Relaxed crystal structures

Zr5VSb3 (P63/mcm), relaxed in r2SCAN:
{"group": "P6_3/mcm", "cell": {"a": 8.701, "c": 5.838}, "sites": [["Zr", "4d", "1/3", "2/3", 0], ["Zr", "6g", 0.2709, 0, 0.25], ["V", "2b", 0, 0, 0], ["Sb", "6g", 0.6166, 0, 0.25]]}

Zr5GeSb3 (Cmcm), relaxed in r2SCAN:
{"group": "Cmcm", "cell": {"a": 15.158, "b": 8.654, "c": 5.909}, "sites": [["Zr", "8e", 0.3405, 0, 0], ["Zr", "4c", 0, 0.2877, 0.25], ["Zr", "8g", 0.1369, 0.8509, 0.25], ["Sb", "4a", 0, 0, 0], ["Ge", "4c", 0, 0.6085, 0.25], ["Sb", "8g", 0.3051, 0.6926, 0.25]]}
